Relaxed structures from a DFT study of interstitial H near the interface of HfO2/SiO2 on Si(001)

They can include metastable forms and reference structures, such as a clean host or a free molecule. Learned potentials proposed many of the starting structures, and made any amorphous part.

A periodic cell (H5Hf33O130Si122, charge -1), relaxed in r2SCAN:
290
Lattice="10.8885 0 0 0 10.8885 0 1.0762 -0.3654 37.9438" pbc="T T T"
O 2.858 2.752 0.1
O 8.324 8.117 0.153
Si 4.043 3.872 0.275
Si 9.464 9.276 0.252
Si 1.605 1.749 0.411
Si 2.021 7.066 0.369
Si 4.115 9.399 0.408
Si 7.21 6.978 0.491
Si 7.519 1.803 0.56
Si 9.189 3.584 0.595
Si 0.253 8.162 1.518
Si 2.831 0.062 1.602
Si 5.685 2.793 1.627
Si 8.49 0.026 1.71
Si 3.049 5.484 1.714
Si 5.642 8.203 1.733
Si 0.115 2.778 1.847
Si 8.316 5.388 1.788
Si 4.283 1.397 2.953
Si 9.808 6.8 2.972
Si 1.53 9.538 2.985
Si 7.043 9.576 3.046
Si 1.579 4.173 3.064
Si 4.361 6.821 3.134
Si 9.798 1.302 3.186
Si 6.925 4.106 3.153
Si 5.637 0.058 4.366
Si 8.358 2.713 4.424
Si 2.948 2.752 4.372
Si 0.233 5.506 4.436
Si 2.923 8.211 4.378
Si 8.446 8.172 4.35
Si 0.27 -0.043 4.485
Si 5.661 5.492 4.544
Si 4.257 9.614 5.731
Si 1.611 1.391 5.781
Si 6.999 1.367 5.777
Si 4.268 4.097 5.803
Si 9.753 4.089 5.763
Si 7.145 6.812 5.772
Si 1.589 6.86 5.783
Si 9.744 9.515 5.793
H 4.569 7.043 5.906
Si 5.477 7.998 6.926
Si 8.325 -0.042 7.124
Si 0.204 2.717 7.125
Si 5.646 2.732 7.129
Si 2.91 5.47 7.145
Si 2.951 0.054 7.157
Si 8.435 5.444 7.159
Si 0.212 8.166 7.155
Si 6.926 9.448 8.413
Si 9.697 1.339 8.457
Si 4.329 1.386 8.528
Si 1.555 4.106 8.483
Si 7.008 4.091 8.488
Si 4.266 6.783 8.543
Si 9.755 6.818 8.542
Si 1.581 9.535 8.493
Si 5.714 -0.003 9.833
Si 11.052 -0.024 9.82
Si 8.345 2.701 9.841
Si 2.956 2.784 9.834
Si 8.34 8.194 9.839
Si 5.653 5.441 9.876
Si 11.103 5.443 9.884
Si 2.947 8.185 9.877
Si 1.561 1.376 11.069
Si 9.682 4.083 11.188
Si 1.578 6.823 11.228
Si 6.999 6.822 11.217
Si 4.359 9.549 11.195
Si 9.693 9.526 11.249
Si 7.017 1.348 11.271
Si 4.319 4.098 11.278
Si 2.966 0.087 12.406
Si 11.061 2.656 12.428
Si 2.967 5.515 12.607
Si 8.341 5.463 12.573
Si 5.68 8.182 12.626
Si 11.096 8.176 12.582
Si 8.327 -0.04 12.686
Si 5.678 2.718 12.658
Si 1.528 4.039 13.712
Si 1.664 9.606 13.751
Si 4.279 1.311 13.94
Si 9.783 1.323 13.924
Si 9.73 6.813 13.942
Si 7.013 4.12 14.027
Si 4.255 6.918 14.049
Si 7 9.483 14.154
Si 2.621 2.515 15.067
Si 10.938 5.179 15.077
Si 0.557 0.187 15.167
Si 8.73 2.97 15.185
Si 3.277 8.77 15.223
Si 5.091 10.395 15.246
Si 5.852 5.766 15.309
Si 8.233 7.845 15.461
O 1.565 1.393 15.632
O 9.847 4.08 15.699
O 7.055 6.764 15.794
H 0.839 5.8 16.165
O 3.053 3.335 16.411
O 8.173 2.195 16.521
O 11.195 10.253 16.578
H 5.361 -0.067 16.651
O 5.108 5.402 16.722
O 2.488 8.65 16.7
O 8.903 8.107 16.959
Si 1.28 9.362 17.537
O 6.468 3.55 17.922
Si 7.856 2.722 18.011
Si 2.587 3.387 17.954
O 10.022 5.92 18
O 1.062 3.979 18.09
Si 5.304 4.653 18.124
Si 9.781 7.513 18.191
O 11.22 8.251 18.24
O 9.217 3.477 18.521
O 2.678 1.904 18.575
O 3.818 4.216 18.647
Si 10.495 4.501 18.644
O 1.958 10.26 18.709
O 7.455 1.504 18.974
O 5.933 5.585 19.299
Si 2.064 0.766 19.522
O 9.001 7.749 19.633
O 0.564 1.291 19.895
O 6.666 10.079 19.991
O 10.72 4.755 20.22
Si 7.532 0.554 20.259
O 9.127 0.261 20.457
Si 6.379 5.195 20.806
O 2.927 0.594 20.878
Si 10.391 1.043 21.059
O 7.824 4.543 21.089
Si 9.194 7.998 21.224
Hf 5.995 8.805 21.312
O 5.279 4.162 21.443
O 6.374 6.667 21.515
O 10.358 8.963 21.599
O 7.072 1.221 21.651
O 3.248 5.768 21.667
Hf 9.716 4.475 21.822
O 10.029 2.426 21.906
O 4.142 8.242 21.888
O 9.321 6.589 22.083
O 7.852 8.575 22.056
O 2.842 3.154 22.173
Si 3.883 4.374 22.195
O 1.544 7.705 22.156
O 11.049 0.292 22.34
Si 3.008 7.194 22.373
O 5.391 10.284 22.578
Hf 3.141 1.043 22.786
O 11.287 4.822 23.148
Hf 0.688 9.245 23.129
Hf 7.579 6.642 23.331
O 2.582 9.964 23.292
Hf 6.574 0.858 23.535
O 4.897 1.966 23.583
O 1.587 1.822 23.741
O 6.465 5.016 23.821
O 3.835 4.61 23.853
Hf 10.432 1.55 23.959
O 8.405 1.99 24.009
O 8.855 4.874 23.955
O 3.341 7.216 24.049
O 5.876 7.623 24.042
Hf 4.435 9.202 24.126
Hf 1.84 3.837 24.176
Hf 10.424 6.042 24.733
O 11.457 7.838 24.664
O 10.629 10.611 24.735
O 8.724 7.462 24.788
O 6.217 10.155 24.893
Hf 7.499 3.615 25.012
Hf 5.036 5.932 24.985
O 3.714 0.344 25.06
O 10.995 3.081 25.261
O 6.576 1.68 25.546
O 1.375 5.489 25.468
Hf 4.537 2.206 25.721
O 2.713 3.019 25.902
O 5.583 4.019 25.931
Hf 2.153 7.325 26.011
O 3.712 8.78 26.031
O 6.695 6.281 26.324
O 3.755 6.03 26.507
O 8.598 9.779 26.523
O 9.786 6.005 26.608
Hf 6.814 -0.235 26.757
O 1.452 0.782 26.846
Hf 8.294 7.594 26.783
Hf 10.518 10.427 26.791
O 7.993 3.766 26.904
O 1.278 9.128 26.869
Hf 3.017 10.481 26.906
O 9.92 1.459 27.034
Hf 0.936 2.721 27.161
O 4.689 0.897 27.351
O 6.487 8.827 27.555
Hf 6.507 4.923 27.892
O 9.969 7.955 28.018
O 1.946 6.915 28.07
O 7.263 1.143 28.19
O 10.386 3.923 28.198
O 2.237 3.801 28.318
Hf 8.873 2.504 28.379
O 4.902 3.678 28.454
Hf 3.377 5.479 28.496
O 8.019 6.182 28.546
Hf 9.952 5.862 28.753
O 5.222 6.398 28.845
O 2.769 9.732 28.868
O 10.616 10.342 28.872
Hf 0.831 8.52 28.979
Hf 5.595 1.888 29.207
O 0.922 1.876 29.341
O 7.298 3.481 29.401
Hf 5.758 8.339 29.388
O 5.409 10.5 29.662
O 3.722 1.518 29.889
O 11.069 6.942 30.106
Hf 2.351 2.98 30.202
O 9.279 1.892 30.268
O 2.903 5.118 30.378
O 7.373 8.209 30.363
Hf 3.604 10.376 30.524
Hf 10.897 0.498 30.585
O 9.536 4.678 30.731
O 4.398 8.483 30.883
O 0.913 9.369 30.883
O 5.844 2.516 31.232
Hf 7.925 3.257 31.398
O 1.938 0.867 31.598
O 1.048 3.696 31.65
Si 7.707 8.408 31.933
Si 10.57 4.513 31.955
O 3.496 3.386 32.068
O 7.065 4.94 32.066
Hf 11.162 7.877 32.146
O 9.169 7.846 32.185
O 9.874 0.101 32.269
O 2.391 7.218 32.251
O 7.46 9.957 32.3
Si 4.826 2.604 32.511
Hf 2.51 5.191 32.467
O 7.799 1.709 32.609
O 11.232 5.823 32.617
O 3.197 9.843 32.69
O 6.496 7.597 32.751
Si 8.4 0.253 32.917
O 4.254 1.115 32.86
O 4.719 5.951 32.938
Si 2.737 0.482 32.99
Hf 4.049 7.959 32.961
O 9.745 3.602 33.051
Si 6.369 5.943 33.093
O 5.441 3.316 33.839
O 11.182 8.732 33.923
O 1.916 0.784 34.308
O 2.434 5.213 34.419
O 8.248 0.072 34.535
O 7.18 5.84 34.5
Si 9.973 3.445 34.722
O 3.404 7.629 34.805
O 11.502 2.89 35.041
O 8.774 2.514 35.231
O 9.247 7.472 35.218
O 3.48 2.546 35.298
O 9.63 4.922 35.264
Si 1.95 1.965 35.439
Si 5.108 2.805 35.376
Si 2.433 6.465 35.447
Si 10.74 8.15 35.361
O 6.192 1.573 35.514
Si 8.477 6.067 35.474
Si 7.805 1.245 35.56
O 11.81 6.989 35.707
O 5.436 3.823 36.6
O 10.798 9.237 36.589
O 1.86 1.281 36.898
O 2.866 5.903 36.901
O 8.171 0.782 37.047
O 7.859 6 36.967
H 5.841 9.608 37.14
H 10.747 3.622 37.199
O 4.117 7.896 37.85

A periodic cell (H5Hf33O130Si122, charge +1), relaxed in HSE06:
290
Lattice="10.8885 0 0 0 10.8885 0 1.0762 -0.3654 37.9438" pbc="T T T"
O 2.871 2.729 0.18
O 8.337 8.124 0.235
Si 9.481 9.275 0.245
Si 4.044 3.858 0.272
Si 2.03 7.061 0.346
Si 1.606 1.733 0.412
Si 4.126 9.403 0.407
Si 7.217 6.98 0.485
Si 7.526 1.809 0.556
Si 9.194 3.583 0.607
Si 0.273 8.158 1.511
Si 2.844 0.058 1.606
Si 5.693 2.802 1.637
Si 8.506 0.031 1.693
Si 3.037 5.469 1.7
Si 5.651 8.205 1.73
Si 0.115 2.768 1.848
Si 8.321 5.392 1.79
Si 4.286 1.401 2.947
Si 9.825 6.798 2.955
Si 1.544 9.536 2.983
Si 7.056 9.586 3.018
Si 1.575 4.165 3.056
Si 4.355 6.809 3.102
Si 9.796 1.3 3.183
Si 6.939 4.115 3.151
Si 5.657 0.063 4.338
Si 8.461 8.187 4.307
Si 2.942 2.745 4.359
Si 8.362 2.716 4.424
Si 0.225 5.493 4.423
Si 2.923 8.181 4.361
Si 5.646 5.48 4.518
Si 0.275 10.842 4.476
Si 7.138 6.829 5.72
Si 4.27 9.602 5.693
Si 1.618 1.377 5.774
Si 6.994 1.376 5.766
Si 4.268 4.077 5.79
Si 9.741 4.097 5.763
Si 1.567 6.856 5.768
Si 9.756 9.504 5.776
Si 5.901 8.426 6.902
Si 8.393 0.02 7.086
Si 0.207 2.716 7.114
Si 5.641 2.724 7.129
Si 2.848 5.408 7.097
Si 2.956 0.025 7.156
Si 8.402 5.453 7.158
Si 0.205 8.157 7.153
H 5.048 7.378 7.756
Si 4.316 1.382 8.518
Si 9.725 1.365 8.476
Si 1.531 4.079 8.504
Si 6.999 4.077 8.482
Si 9.751 6.804 8.531
Si 1.565 9.529 8.481
Si 7.087 9.6 8.531
Si 4.059 6.57 8.713
Si 11.053 -0.031 9.825
Si 8.342 2.703 9.846
Si 2.948 2.766 9.841
Si 5.684 0.03 9.869
Si 5.662 5.372 9.925
Si 11.085 5.431 9.887
Si 2.898 8.205 9.908
Si 8.374 8.158 9.877
Si 1.555 1.364 11.076
Si 9.674 4.074 11.198
Si 1.554 6.801 11.245
Si 6.98 6.815 11.23
Si 4.365 9.529 11.208
Si 7.024 1.354 11.29
Si 4.297 4.056 11.315
Si 9.702 9.527 11.268
Si 2.965 0.076 12.404
Si 11.051 2.642 12.43
Si 2.957 5.504 12.616
Si 8.329 5.45 12.576
Si 5.675 8.171 12.644
Si 11.09 8.165 12.595
Si 8.323 -0.05 12.693
Si 5.673 2.699 12.684
Si 1.518 4.027 13.706
Si 1.667 9.594 13.743
Si 4.27 1.288 13.949
Si 9.776 1.311 13.924
Si 9.716 6.803 13.938
Si 7.005 4.113 14.032
Si 4.246 6.908 14.053
Si 7 9.47 14.158
Si 2.611 2.509 15.069
Si 10.927 5.168 15.068
Si 0.55 0.17 15.158
Si 8.716 2.952 15.187
Si 3.271 8.761 15.224
Si 5.09 10.378 15.245
Si 5.841 5.755 15.32
Si 8.234 7.837 15.471
O 1.55 1.383 15.582
O 9.833 4.069 15.647
O 7.046 6.763 15.747
H 0.83 5.794 16.147
O 3.024 3.332 16.397
O 8.163 2.176 16.506
O 11.199 10.232 16.548
H 5.372 -0.084 16.643
O 5.1 5.404 16.718
O 2.484 8.646 16.68
O 8.905 8.093 16.945
Si 1.281 9.358 17.537
O 6.459 3.544 17.857
Si 7.843 2.717 18.004
Si 2.566 3.386 17.954
O 10.027 5.919 17.973
O 1.05 3.991 18.068
Si 5.301 4.639 18.123
Si 9.782 7.505 18.196
O 11.22 8.243 18.209
O 2.647 1.899 18.547
O 9.205 3.486 18.468
O 3.812 4.204 18.619
Si 10.483 4.503 18.644
O 1.962 10.266 18.68
O 7.433 1.513 18.965
O 5.939 5.555 19.288
Si 2.054 0.766 19.52
O 9.008 7.75 19.619
O 11.438 1.268 19.882
O 6.651 10.082 19.969
O 10.693 4.745 20.209
Si 7.517 0.55 20.251
O 9.113 0.269 20.424
Si 6.371 5.193 20.812
O 2.924 0.603 20.859
Si 10.373 1.038 21.05
O 7.809 4.536 21.084
Si 9.187 7.995 21.22
Hf 5.983 8.81 21.304
O 5.262 4.172 21.438
O 6.366 6.67 21.496
O 7.065 1.211 21.64
O 10.353 8.952 21.594
O 3.236 5.774 21.668
Hf 9.698 4.472 21.832
O 10.02 2.424 21.887
O 4.138 8.242 21.868
O 7.844 8.57 22.034
O 9.302 6.583 22.063
O 1.545 7.718 22.148
O 2.84 3.163 22.173
Si 3.872 4.385 22.199
O 11.019 0.286 22.331
Si 3.006 7.205 22.368
O 5.396 10.276 22.578
Hf 3.128 1.051 22.779
O 11.265 4.817 23.146
Hf 0.686 9.247 23.123
Hf 7.566 6.651 23.326
O 2.58 9.974 23.276
Hf 6.567 0.86 23.53
O 4.881 1.954 23.575
O 1.571 1.831 23.715
O 6.459 5.026 23.824
Hf 10.424 1.556 23.948
O 3.827 4.618 23.851
O 8.843 4.879 23.94
O 8.394 2.001 24.001
O 3.339 7.23 24.04
O 5.868 7.626 24.037
Hf 4.429 9.211 24.128
Hf 1.83 3.843 24.175
Hf 10.414 6.046 24.727
O 11.45 7.842 24.656
O 10.629 10.626 24.732
O 8.717 7.453 24.78
O 6.207 10.168 24.894
Hf 7.487 3.623 25.014
Hf 5.03 5.935 24.988
O 3.7 0.346 25.061
O 10.993 3.078 25.256
O 6.564 1.691 25.528
O 1.364 5.498 25.452
Hf 4.526 2.205 25.707
O 2.701 3.019 25.889
O 5.572 4.023 25.93
Hf 2.143 7.33 26.006
O 3.697 8.788 26.024
O 6.687 6.282 26.326
O 3.743 6.041 26.506
O 8.599 9.78 26.517
O 9.776 6.008 26.603
Hf 6.817 -0.234 26.754
Hf 8.291 7.594 26.78
Hf 10.517 10.441 26.785
O 1.447 0.787 26.858
O 7.974 3.766 26.91
O 1.27 9.134 26.869
Hf 3.009 10.485 26.908
O 9.92 1.469 27.042
Hf 0.926 2.724 27.157
O 4.679 0.912 27.346
O 6.5 8.833 27.561
Hf 6.5 4.932 27.895
O 9.966 7.944 28.017
O 1.927 6.91 28.062
O 7.25 1.15 28.182
O 10.375 3.925 28.202
O 2.232 3.796 28.319
Hf 8.861 2.509 28.376
O 4.898 3.691 28.468
Hf 3.367 5.481 28.488
O 8.016 6.185 28.545
Hf 9.948 5.871 28.739
O 5.207 6.409 28.845
O 2.764 9.724 28.867
O 10.613 10.339 28.867
Hf 0.824 8.523 28.968
Hf 5.584 1.891 29.198
O 0.914 1.879 29.363
O 7.287 3.477 29.409
Hf 5.765 8.345 29.389
O 5.391 10.492 29.644
O 3.722 1.517 29.904
O 11.054 6.95 30.111
Hf 2.35 2.982 30.2
O 9.256 1.878 30.267
O 2.886 5.119 30.375
O 7.374 8.231 30.379
Hf 3.596 10.374 30.517
Hf 10.884 0.496 30.578
O 9.537 4.65 30.767
O 4.41 8.493 30.898
O 0.907 9.369 30.877
O 5.853 2.493 31.245
Hf 7.922 3.248 31.393
O 1.937 0.857 31.61
O 1.065 3.696 31.667
Si 7.714 8.423 31.942
Si 10.585 4.502 31.974
O 3.513 3.401 32.059
O 7.075 4.927 32.098
Hf 11.161 7.871 32.124
O 9.173 7.864 32.203
O 9.88 0.105 32.279
O 2.402 7.223 32.258
O 7.464 9.966 32.33
Hf 2.517 5.199 32.45
Si 4.826 2.603 32.508
O 7.822 1.724 32.646
O 11.243 5.822 32.613
O 3.212 9.851 32.7
O 6.513 7.6 32.762
Si 8.414 0.26 32.926
O 4.242 1.133 32.895
Si 2.737 0.481 32.993
O 4.737 5.964 32.955
Hf 4.062 7.966 32.95
O 9.792 3.599 33.099
Si 6.384 5.952 33.098
O 5.428 3.311 33.851
O 11.198 8.71 33.93
O 1.922 0.787 34.32
O 2.437 5.221 34.418
O 7.194 5.853 34.516
O 8.272 0.077 34.553
Si 9.997 3.444 34.747
O 3.425 7.639 34.818
O 11.517 2.888 35.114
O 8.809 2.513 35.284
O 9.636 4.91 35.314
O 9.273 7.463 35.264
O 3.491 2.528 35.359
Si 5.114 2.791 35.371
Si 2.456 6.474 35.427
Si 10.767 8.138 35.357
O 6.21 1.58 35.531
Si 1.96 1.952 35.45
Si 8.491 6.064 35.475
Si 7.822 1.252 35.557
O 11.844 7.002 35.756
O 5.436 3.796 36.622
O 10.804 9.226 36.603
O 1.876 1.258 36.919
O 2.893 5.905 36.895
O 7.868 6.011 36.98
O 8.152 0.795 37.068
H 5.855 9.617 37.15
H 10.763 3.655 37.232
O 4.127 7.9 37.89

A periodic cell (H5Hf33O130Si122, net moment 1 μB), relaxed in HSE06:
290
Lattice="10.8885 0 0 0 10.8885 0 1.0762 -0.3654 37.9438" pbc="T T T"
O 2.851 2.74 0.15
O 8.311 8.124 0.204
Si 4.027 3.866 0.279
Si 9.455 9.276 0.256
Si 1.592 1.742 0.416
Si 1.998 7.067 0.368
Si 4.096 9.405 0.421
Si 7.188 6.987 0.487
Si 7.504 1.808 0.573
Si 9.172 3.583 0.616
Si 0.233 8.16 1.535
Si 2.822 0.069 1.615
Si 5.668 2.803 1.644
Si 8.48 0.027 1.708
Si 3.02 5.475 1.708
Si 5.626 8.209 1.738
Si 8.288 5.396 1.784
Si 0.098 2.77 1.851
Si 4.263 1.411 2.96
Si 9.76 6.809 2.973
Si 1.52 9.546 2.989
Si 7.026 9.588 3.038
Si 1.552 4.174 3.06
Si 4.335 6.814 3.116
Si 9.779 1.301 3.189
Si 6.92 4.115 3.156
Si 5.624 0.065 4.349
Si 8.346 2.716 4.432
Si 2.922 2.759 4.369
Si 0.18 5.502 4.404
Si 2.905 8.202 4.365
Si 8.395 8.179 4.358
Si 0.252 -0.043 4.49
Si 5.637 5.48 4.525
Si 1.53 6.858 5.731
Si 4.279 9.585 5.712
Si 1.605 1.386 5.779
Si 6.978 1.371 5.772
Si 4.252 4.092 5.796
Si 9.732 4.099 5.764
Si 7.055 6.841 5.794
Si 9.727 9.505 5.788
Si 2.95 0.026 7.143
Si 8.362 0.006 7.105
Si 0.215 2.736 7.124
Si 5.632 2.732 7.13
Si 2.843 5.47 7.063
Si 0.202 8.166 7.148
Si 5.675 8.266 7.063
Si 8.396 5.458 7.153
Si 4.045 7.078 8.232
Si 4.319 1.374 8.513
Si 9.732 1.354 8.471
Si 7.068 4.017 8.474
Si 1.567 4.117 8.49
Si 9.753 6.807 8.525
Si 1.549 9.556 8.479
Si 7.033 9.552 8.498
H 4.936 6.088 9.175
Si 11.053 -0.017 9.818
Si 2.966 2.777 9.823
Si 5.702 0.024 9.86
Si 8.383 2.677 9.853
Si 11.103 5.439 9.876
Si 2.899 8.244 9.857
Si 8.377 8.171 9.859
Si 5.909 5.18 10.092
Si 1.579 1.366 11.063
Si 9.702 4.074 11.193
Si 1.6 6.807 11.203
Si 4.372 9.529 11.188
Si 7.042 1.343 11.285
Si 4.326 4.017 11.333
Si 7.062 6.814 11.27
Si 9.717 9.523 11.256
Si 2.992 0.078 12.396
Si 11.08 2.639 12.418
Si 2.989 5.504 12.588
Si 8.392 5.45 12.605
Si 5.687 8.163 12.621
Si 11.128 8.16 12.568
Si 8.342 -0.06 12.685
Si 5.7 2.676 12.699
Si 1.556 4.022 13.688
Si 1.691 9.594 13.73
Si 9.799 1.308 13.91
Si 4.301 1.268 13.959
Si 7.038 4.106 14.028
Si 9.783 6.803 13.954
Si 4.27 6.898 14.04
Si 7.018 9.455 14.142
Si 0.574 0.17 15.143
Si 2.638 2.5 15.056
Si 10.981 5.156 15.072
Si 8.753 2.953 15.179
Si 3.289 8.747 15.211
Si 5.111 10.35 15.246
Si 5.874 5.75 15.303
Si 8.262 7.831 15.456
O 1.569 1.384 15.585
O 9.875 4.062 15.655
O 7.082 6.75 15.749
H 0.887 5.748 16.168
O 3.041 3.326 16.395
O 8.197 2.183 16.509
O 11.218 10.237 16.543
H 5.393 -0.122 16.649
O 5.132 5.399 16.71
O 2.498 8.636 16.676
O 8.915 8.096 16.948
Si 1.298 9.357 17.521
Si 2.588 3.384 17.945
O 6.482 3.54 17.878
Si 7.87 2.718 17.998
O 10.048 5.924 17.982
O 1.073 3.988 18.086
Si 5.322 4.638 18.112
Si 9.798 7.512 18.188
O 11.234 8.253 18.215
O 9.224 3.49 18.485
O 2.667 1.902 18.557
O 3.834 4.203 18.615
Si 10.504 4.506 18.641
O 1.978 10.263 18.677
O 7.466 1.509 18.964
O 5.949 5.558 19.287
Si 2.065 0.762 19.51
O 9.026 7.752 19.622
O 11.448 1.263 19.879
O 6.662 10.085 19.972
Si 7.53 0.554 20.25
O 10.707 4.75 20.213
O 9.123 0.263 20.447
Si 6.373 5.192 20.808
O 2.927 0.601 20.859
Si 10.389 1.037 21.05
O 7.813 4.541 21.098
Si 9.195 7.994 21.219
Hf 5.99 8.807 21.295
O 5.265 4.173 21.44
O 6.364 6.668 21.499
O 7.067 1.218 21.637
O 10.351 8.956 21.614
O 3.24 5.777 21.672
Hf 9.707 4.474 21.825
O 10.032 2.423 21.89
O 4.145 8.245 21.878
O 7.846 8.563 22.031
O 9.311 6.583 22.068
O 2.84 3.167 22.174
Si 3.875 4.387 22.198
O 1.551 7.722 22.151
O 11.043 0.291 22.333
Si 3.01 7.207 22.372
O 5.411 10.27 22.576
Hf 3.127 1.054 22.772
Hf 0.693 9.251 23.129
O 11.268 4.819 23.15
Hf 7.57 6.647 23.321
O 2.59 9.977 23.28
Hf 6.571 0.863 23.524
O 4.882 1.951 23.57
O 1.577 1.837 23.722
O 6.461 5.025 23.828
Hf 10.43 1.56 23.947
O 3.83 4.618 23.852
O 8.846 4.88 23.945
O 8.399 2.001 24.001
O 3.342 7.229 24.044
O 5.872 7.623 24.042
Hf 4.437 9.211 24.126
Hf 1.834 3.846 24.179
Hf 10.415 6.05 24.728
O 11.453 7.845 24.66
O 10.631 10.63 24.733
O 8.717 7.454 24.78
O 6.211 10.171 24.894
Hf 7.49 3.624 25.015
Hf 5.033 5.935 24.991
O 3.703 0.348 25.067
O 10.995 3.079 25.259
O 6.566 1.694 25.525
O 1.365 5.501 25.456
Hf 4.527 2.206 25.704
O 2.704 3.023 25.894
O 5.575 4.024 25.933
Hf 2.147 7.333 26.01
O 3.699 8.791 26.024
O 6.687 6.287 26.33
O 3.745 6.042 26.508
O 8.601 9.783 26.518
O 9.777 6.013 26.604
Hf 6.819 -0.228 26.754
Hf 8.292 7.596 26.78
Hf 10.519 10.444 26.788
O 1.449 0.789 26.858
O 7.976 3.771 26.911
O 1.273 9.137 26.871
Hf 3.012 10.487 26.91
O 9.92 1.472 27.045
Hf 0.928 2.726 27.161
O 4.682 0.917 27.346
O 6.496 8.842 27.562
Hf 6.501 4.935 27.898
O 9.967 7.949 28.017
O 1.933 6.917 28.065
O 7.25 1.157 28.182
O 10.376 3.93 28.201
O 2.231 3.801 28.321
Hf 8.863 2.514 28.38
O 4.898 3.7 28.471
Hf 3.37 5.484 28.493
O 8.017 6.19 28.545
Hf 9.949 5.874 28.744
O 5.208 6.416 28.846
O 2.765 9.732 28.872
O 10.613 10.343 28.867
Hf 0.824 8.526 28.973
Hf 5.584 1.897 29.201
O 0.912 1.884 29.359
O 7.288 3.482 29.409
Hf 5.758 8.354 29.391
O 5.393 10.505 29.649
O 3.718 1.526 29.898
O 11.057 6.952 30.108
Hf 2.345 2.988 30.204
O 9.257 1.885 30.267
O 2.883 5.122 30.376
O 7.369 8.237 30.375
Hf 3.597 10.386 30.523
Hf 10.882 0.5 30.581
O 9.535 4.66 30.76
O 4.406 8.504 30.897
O 0.898 9.374 30.88
O 5.846 2.505 31.243
Hf 7.919 3.256 31.398
O 1.933 0.863 31.604
O 1.057 3.701 31.668
Si 7.708 8.425 31.94
Si 10.578 4.51 31.974
O 3.505 3.404 32.06
O 7.064 4.936 32.086
Hf 11.156 7.879 32.137
O 9.167 7.862 32.191
O 9.873 0.111 32.276
O 2.396 7.229 32.257
O 7.462 9.967 32.328
Si 4.821 2.609 32.51
Hf 2.513 5.204 32.46
O 7.813 1.724 32.633
O 11.238 5.828 32.614
O 3.201 9.855 32.698
O 6.505 7.604 32.756
Si 8.407 0.264 32.929
O 4.238 1.132 32.877
O 4.728 5.97 32.948
Si 2.729 0.488 32.993
Hf 4.053 7.971 32.959
O 9.774 3.609 33.09
Si 6.375 5.956 33.095
O 5.422 3.315 33.849
O 11.178 8.725 33.929
O 1.911 0.795 34.313
O 2.436 5.23 34.42
O 7.184 5.854 34.506
O 8.259 0.085 34.551
Si 9.983 3.451 34.747
O 3.414 7.643 34.816
O 11.506 2.895 35.094
O 9.256 7.469 35.246
O 3.48 2.535 35.336
O 8.792 2.517 35.266
O 9.621 4.919 35.303
Si 5.103 2.798 35.377
Si 2.442 6.481 35.438
Si 10.747 8.149 35.362
O 6.198 1.583 35.522
Si 1.949 1.96 35.451
Si 8.475 6.072 35.478
Si 7.809 1.256 35.565
O 11.825 7.005 35.73
O 5.423 3.805 36.619
O 10.79 9.228 36.605
O 1.863 1.266 36.911
O 2.866 5.918 36.904
O 7.842 6.02 36.971
O 8.144 0.803 37.068
H 10.725 3.634 37.227
H 5.82 9.61 37.153
O 4.085 7.912 37.895
